Relaxed structures from a DFT study of one HCl molecule in amorphous SiO2

They can include metastable forms, forms that only their symmetry keeps from distorting, and reference structures, such as a clean host or a free molecule. Many lattices were held, and may come from another functional. Learned potentials proposed many of the starting structures, and made any amorphous part.

A cell of the film with one added HCl (1 Cl, 1 H, 72 O and 36 Si atoms), relaxed in r2SCAN+rVV10:
110
Lattice="11.881 -0.0598 -0.2969 -0.0683 11.3876 -0.4657 -0.3172 -0.477 11.2424" pbc="T T T"
H 5.646 8.581 -0.454
O 8.545 9.501 -0.278
O 5.269 3.539 -0.16
Si 10.999 4.682 -0.11
Si 7.289 6.01 -0.097
Si 0.996 2.7 0.182
Cl 5.254 9.427 0.44
O 2.109 3.865 0.57
O 8.23 7.119 0.571
O 8.558 0.643 0.876
O 9.868 4.145 0.926
Si 8.833 8.548 0.987
O 11.555 10.755 0.992
O 6.777 5.108 1.131
O 0.196 5.511 1.128
Si 5.911 3.752 1.303
O 10.42 8.385 1.291
O 2.262 0.147 1.437
O 0.439 2.041 1.565
Si 1.711 5.12 1.551
O 2.591 6.481 1.577
O 1.17 8.69 1.647
O 6.706 2.405 1.729
Si 11.644 9.315 1.754
Si 0.835 0.58 2.113
Si 7.859 1.335 2.147
O 8.218 9.158 2.34
Si 9.756 3.683 2.494
O 4.859 4.135 2.474
Si 2.19 7.777 2.5
O 9.074 2.23 2.752
O 3.477 8.608 2.996
O 7.237 0.169 3.117
O 1.699 4.607 3.067
O 8.799 4.819 3.13
O 11.156 3.632 3.302
Si 7.263 10.037 3.292
O 11.673 9.656 3.365
O 5.915 9.15 3.482
O 0.91 0.68 3.711
O 4.809 6.533 3.696
O 1.384 7.372 3.845
Si 5.024 4.932 3.883
Si 4.728 8.153 3.925
Si 0.653 4.21 4.23
Si 0.401 11.022 4.407
O 6.523 4.837 4.47
Si 8.117 4.844 4.581
O 7.884 10.172 4.775
O 4.029 4.149 4.889
O 1.507 3.133 5.065
O 0.361 5.471 5.213
O 1.768 10.851 5.284
O 8.505 3.515 5.388
O 8.751 6.1 5.378
Si 1.158 6.87 5.354
O 4.511 8.337 5.532
O 11.243 0.2 5.584
Si 2.981 3.264 5.741
O 3.427 1.709 6.011
O 2.598 6.619 6.069
O 0.301 7.917 6.243
Si 7.936 10.976 6.162
O 8.451 1.1 6.316
Si 8.963 2.586 6.596
O 10.589 2.563 6.613
Si 2.42 0.643 6.722
Si 3.735 7.564 6.731
Si 11.465 1.231 6.839
Si 9.282 6.167 6.9
O 2.824 4.048 7.132
O 9.843 7.644 7.183
O 9.001 10.274 7.153
O 6.548 -0.345 7.342
O 1.171 1.535 7.279
O 10.529 5.16 7.269
Si 11.426 7.984 7.377
O 2.911 8.619 7.638
O 4.789 6.777 7.687
O 8.031 5.786 7.844
O 11.438 9.488 7.948
O 3.115 -0.094 7.957
O 8.263 3.13 7.965
Si 10.246 10.579 8.143
O 10.93 0.619 8.225
O 5.871 4.442 8.324
Si 3.286 9.976 8.394
Si 7.496 4.424 8.541
Si 11.522 5.36 8.561
Si 2.53 4.083 8.702
O 0.166 6.964 8.731
O 4.87 10.015 8.693
Si 6.023 -0.204 8.865
O 0.953 4.45 8.941
Si 4.964 5.69 8.884
O 5.404 1.284 9.126
O 3.078 2.675 9.305
O 3.476 5.245 9.341
O 7.175 10.902 9.389
O 2.392 10.057 9.742
O 9.753 10.668 9.672
O 10.516 5.187 9.848
Si 4.297 1.962 10.106
O 7.768 4.54 10.133
O 5.784 6.236 10.212
O 11.3 2.866 10.436
Si 8.331 10.538 10.428
O 1.254 1.006 10.547
Si 2.37 -0.028 11.149
O 3.769 0.77 11.076

A cell of the film with one added HCl (1 Cl, 1 H, 72 O and 36 Si atoms), relaxed in r2SCAN+rVV10:
110
Lattice="11.881 -0.0598 -0.2969 -0.0683 11.3876 -0.4657 -0.3172 -0.477 11.2424" pbc="T T T"
O 8.413 9.57 -0.159
O 4.025 1.257 -0.08
O 5.191 3.556 -0.052
Si 10.928 4.671 -0.055
Si 7.253 5.999 -0.073
Si 2.627 0.454 -0.022
Si 0.929 2.7 0.228
O 2.043 3.862 0.619
O 8.204 7.119 0.574
O 8.628 0.685 0.979
O 9.81 4.115 0.988
Si 8.754 8.553 1.042
O 11.487 10.777 1.05
O 6.768 5.106 1.179
O 0.121 5.491 1.197
O 10.344 8.419 1.337
Si 5.902 3.756 1.38
O 2.192 0.156 1.507
O 0.369 2.055 1.616
Si 1.645 5.115 1.599
O 2.508 6.486 1.609
O 1.086 8.692 1.678
O 6.703 2.398 1.772
Si 11.575 9.334 1.804
Si 0.765 0.6 2.177
Si 7.852 1.338 2.225
O 8.133 9.097 2.425
Si 2.104 7.78 2.532
Si 9.715 3.678 2.565
O 4.881 4.12 2.582
O 9.035 2.236 2.884
O 3.399 8.61 3.003
O 1.664 4.61 3.119
O 7.213 0.145 3.155
O 8.748 4.812 3.187
Si 7.184 10.016 3.345
O 11.121 3.634 3.36
O 11.628 9.669 3.417
O 5.806 9.163 3.454
O 4.723 6.54 3.722
O 0.834 0.708 3.775
O 1.308 7.393 3.888
Si 4.642 8.159 3.948
Si 5 4.958 3.968
Si 0.619 4.218 4.283
Si 0.355 11.033 4.466
Si 8.092 4.884 4.647
O 6.497 4.953 4.571
O 7.733 10.127 4.858
O 4.012 4.171 4.981
O 1.483 3.159 5.131
O 0.3 5.483 5.248
O 1.734 10.871 5.327
O 8.824 6.12 5.4
Si 1.085 6.884 5.395
O 8.437 3.568 5.495
O 4.442 8.335 5.559
O 11.203 0.185 5.664
Si 2.952 3.284 5.82
O 3.392 1.725 6.082
O 2.518 6.646 6.116
O 8.404 1.087 6.224
Si 7.865 11.002 6.199
O 0.225 7.915 6.306
Si 8.891 2.552 6.631
O 10.518 2.546 6.662
Si 2.379 0.656 6.781
Si 3.683 7.557 6.773
Si 11.422 1.236 6.902
Si 9.321 6.08 6.931
O 2.776 4.056 7.215
O 8.99 10.333 7.155
O 1.126 1.551 7.327
O 10.607 5.146 7.31
O 9.809 7.584 7.303
O 6.524 -0.218 7.447
Si 11.395 7.979 7.461
O 4.68 6.684 7.699
O 2.932 8.635 7.715
O 8.08 5.587 7.812
H 8.254 8.33 7.804
O 3.054 -0.09 8.021
O 8.176 2.978 8.039
O 11.38 9.49 7.999
Cl 7.004 8.296 8.128
Si 10.207 10.602 8.193
O 10.91 0.639 8.306
O 5.835 4.407 8.371
Si 3.267 10.001 8.476
Si 7.455 4.319 8.587
Si 11.518 5.372 8.651
Si 2.496 4.084 8.789
O 0.153 6.983 8.824
O 4.832 10.119 8.833
Si 4.929 5.66 8.939
Si 5.991 -0.112 8.969
O 0.931 4.459 9.054
O 5.335 1.361 9.202
O 3.001 2.666 9.395
O 3.451 5.22 9.438
O 9.689 10.624 9.712
O 2.362 10.055 9.825
O 10.473 5.194 9.907
O 7.198 -0.3 9.998
Si 4.228 1.986 10.204
O 7.74 4.508 10.171
O 5.74 6.193 10.261
O 11.232 2.862 10.478
Si 8.285 10.586 10.514
O 1.188 0.996 10.607
